Relaxed crystal structures

ThRu2Sn2 (I4/mmm), relaxed in r2SCAN:
{"group": "I4/mmm", "cell": {"a": 4.53, "c": 10.516}, "sites": [["Th", "2a", 0, 0, 0], ["Ru", "4d", 0, 0.5, 0.25], ["Sn", "4e", 0, 0, 0.3672]]}

ThRuSn (P4/nmm), relaxed in r2SCAN:
{"group": "P4/nmm", "origin": 2, "cell": {"a": 4.55, "c": 7.07}, "sites": [["Th", "2c", 0.25, 0.25, 0.7174], ["Ru", "2a", 0.75, 0.25, 0], ["Sn", "2c", 0.25, 0.25, 0.2211]]}

ThBeSn (P63/mmc), relaxed in r2SCAN:
{"group": "P6_3/mmc", "cell": {"a": 4.213, "c": 8.812}, "sites": [["Th", "2a", 0, 0, 0], ["Be", "2c", "1/3", "2/3", 0.25], ["Sn", "2d", "1/3", "2/3", 0.75]]}

ThBe2Sn2 (P-3m1), relaxed in r2SCAN:
{"group": "P-3m1", "cell": {"a": 4.236, "c": 6.927}, "sites": [["Th", "1a", 0, 0, 0], ["Be", "2d", "1/3", "2/3", 0.7235], ["Sn", "2d", "1/3", "2/3", 0.3202]]}

ThSnB (P63/mmc), relaxed in PBE:
{"group": "P6_3/mmc", "cell": {"a": 3.993, "c": 9.015}, "sites": [["Th", "2a", 0, 0, 0], ["B", "2c", "1/3", "2/3", 0.25], ["Sn", "2d", "1/3", "2/3", 0.75]]}

ThBeSn (I41md), relaxed in r2SCAN:
{"group": "I4_1md", "cell": {"a": 4.302, "c": 14.652}, "sites": [["Th", "4a", 0, 0, 0], ["Be", "4a", 0, 0, 0.4151], ["Sn", "4a", 0, 0, 0.5823]]}

ThIrSn (P4/nmm), relaxed in r2SCAN:
{"group": "P4/nmm", "origin": 2, "cell": {"a": 4.56, "c": 7.06}, "sites": [["Th", "2c", 0.25, 0.25, 0.7105], ["Ir", "2a", 0.75, 0.25, 0], ["Sn", "2c", 0.25, 0.25, 0.2307]]}
